Relaxed point defects in SrK2Br3Cl (C2)

Each is one defect in a periodic cell, named by the atoms that it adds and removes. Nearby atoms may have rearranged, and its site needn't be the most stable one. Unless it was free, the lattice is the bulk crystal's, which may come from another functional.

One Br vacancy (Br23Cl8K16Sr8, charge +1), loosely relaxed in r2SCAN:
55
Lattice="13.3785 0 0.1284 0.1283 0 13.4267 6.6251 -9.7584 -6.6492" pbc="T T T"
Cl 17.517 -9.44 -4.871
K 14.374 -8.535 -4.192
Sr 9.767 -7.042 -3.403
Br 5.018 -5.357 -2.609
K 19.014 -8.608 -2.296
K 12.382 -3.743 -2.336
Br 12.174 -8.029 -1.713
Cl 9.164 -4.545 -1.646
Cl 15.824 -9.394 -1.549
K 15.852 -6.221 -0.868
Br 8.293 -7.808 -0.733
Br 15.083 -2.967 -0.655
K 9.137 -1.316 -0.729
Sr 6.645 -5.047 0.003
Sr 13.395 -0.083 0.147
K 4.217 -1.344 0.819
Br 18.318 -7.819 0.938
K 10.928 -6.301 0.941
Br 11.652 -3.009 0.897
Br 14.121 -6.928 1.649
Cl 4.217 -4.5 1.711
Cl 10.95 -9.405 1.869
Br 7.303 -1.87 1.991
K 7.626 -8.581 2.544
Br 8.366 -5.297 2.559
K 14.34 -3.69 2.582
Br 1.866 -0.402 2.65
Sr 10.04 -2.309 3.447
Sr 16.69 -7.131 3.469
Br 11.813 -5.399 4.239
K 5.824 -3.81 4.286
K 12.458 -8.589 4.447
Br 5.897 -6.931 4.997
Cl 9.228 -9.419 5.104
Cl 15.921 -4.453 5.142
Br 12.653 -2.023 5.108
K 9.169 -6.221 5.765
K 2.567 -1.227 5.771
Br 8.48 -2.938 6.037
Br 15.139 -7.76 6.068
Sr 13.435 -4.915 6.813
Sr 6.918 -0.133 6.996
Br 5.06 -2.85 7.436
Br 11.697 -7.852 7.646
K 17.612 -6.149 7.764
K 11.092 -1.334 7.807
Br 7.41 -6.924 8.326
Cl 10.956 -4.512 8.505
Br 14.306 -2.037 8.485
K 7.723 -3.686 9.225
Br 14.96 -5.411 9.493
Br 8.547 -0.42 9.491
Sr 3.463 -2.236 10.089
Br 11.917 -0.584 11.033
Br 6.087 -2.067 11.762

One Br vacancy (Br23Cl8K16Sr8, charge -1), relaxed in r2SCAN:
55
Lattice="13.3785 0 0.1284 0.1283 0 13.4267 6.6251 -9.7584 -6.6492" pbc="T T T"
Cl 17.528 -9.418 -4.871
K 14.199 -8.674 -4.129
Sr 10.036 -7.251 -3.262
Br 5.013 -5.391 -2.489
K 19.084 -8.607 -2.297
K 12.433 -3.774 -2.335
Cl 15.861 -9.444 -1.586
Cl 9.149 -4.493 -1.628
Br 12.587 -6.961 -1.539
K 15.779 -6.269 -0.829
Br 8.32 -7.767 -0.708
Br 15.099 -2.983 -0.67
Sr 6.693 -4.924 0.054
Sr 13.334 -0.109 0.076
Br 11.644 -2.984 0.871
Br 18.293 -7.851 0.965
K 10.937 -6.259 1.069
K 4.318 -1.274 1.184
Cl 4.241 -4.515 1.745
Br 7.534 -2.093 1.724
Cl 10.894 -9.411 1.845
Br 14.19 -6.84 1.855
K 7.614 -8.638 2.47
Br 1.543 -0.523 2.495
Br 8.308 -5.443 2.634
K 14.334 -3.683 2.579
Sr 16.745 -7.051 3.505
Sr 10.066 -2.326 3.461
Br 11.744 -5.33 4.244
K 12.51 -8.576 4.343
K 5.777 -3.637 4.326
Cl 9.154 -9.4 5.06
Br 5.918 -6.958 5.094
Cl 15.884 -4.526 5.141
Br 12.634 -2.022 5.16
K 2.67 -1.251 5.633
K 9.155 -6.267 5.808
Br 15.185 -7.862 6.04
Br 8.513 -3.045 6.014
Sr 6.593 -0.178 6.536
Sr 13.423 -4.883 6.828
Br 11.73 -7.761 7.51
Br 5.021 -3.032 7.605
K 10.955 -1.329 7.765
K 17.687 -6.248 7.871
Br 14.311 -2.059 8.447
Br 7.559 -6.914 8.467
Cl 11.001 -4.489 8.54
K 7.715 -3.736 9.235
Br 8.296 -0.523 9.261
Br 15.037 -5.457 9.391
Sr 3.445 -2.221 10.099
Br 11.856 -0.587 10.923
Br 5.966 -2.016 11.854
K 9.223 -1.337 12.493

One Br vacancy (Br23Cl8K16Sr8, atomic moments summing to 0.3 μB), relaxed in r2SCAN:
55
Lattice="13.3785 0 0.1284 0.1283 0 13.4267 6.6251 -9.7584 -6.6492" pbc="T T T"
Cl 17.535 -9.42 -4.871
K 14.268 -8.625 -4.172
Sr 9.89 -7.085 -3.327
Br 5.016 -5.395 -2.515
K 19.066 -8.61 -2.285
K 12.419 -3.82 -2.3
Cl 15.831 -9.425 -1.595
Br 12.474 -7.214 -1.624
Cl 9.139 -4.514 -1.634
K 15.774 -6.255 -0.865
Br 8.349 -7.812 -0.727
Br 15.099 -2.963 -0.649
Sr 6.666 -4.965 0.051
Sr 13.377 -0.07 0.112
Br 11.647 -2.991 0.9
Br 18.306 -7.835 0.951
K 10.94 -6.252 1.04
K 4.264 -1.347 0.992
Cl 4.228 -4.507 1.75
Cl 10.914 -9.416 1.809
Br 14.153 -6.876 1.765
Br 7.445 -2.022 1.794
K 7.614 -8.624 2.493
Br 8.325 -5.392 2.615
K 14.334 -3.68 2.588
Br 1.707 -0.449 2.578
Sr 16.702 -7.082 3.482
Sr 10.048 -2.296 3.456
Br 11.781 -5.378 4.267
K 5.785 -3.688 4.333
K 12.472 -8.589 4.363
Br 5.897 -6.955 5.046
Cl 9.202 -9.402 5.062
Cl 15.9 -4.505 5.142
Br 12.639 -2.027 5.13
K 2.669 -1.27 5.713
K 9.154 -6.238 5.783
Br 8.497 -2.99 6.028
Br 15.139 -7.821 6.05
Sr 6.717 -0.168 6.703
Sr 13.438 -4.902 6.826
Br 11.684 -7.849 7.608
Br 5.03 -2.999 7.577
K 17.653 -6.219 7.828
K 11.032 -1.349 7.802
Br 7.485 -6.901 8.397
Br 14.304 -2.066 8.445
Cl 10.981 -4.518 8.535
K 7.706 -3.694 9.238
Br 8.405 -0.47 9.33
Br 15.019 -5.441 9.429
Sr 3.44 -2.236 10.092
Br 11.91 -0.62 10.98
Br 6.014 -2.04 11.791
K 9.254 -1.327 12.564
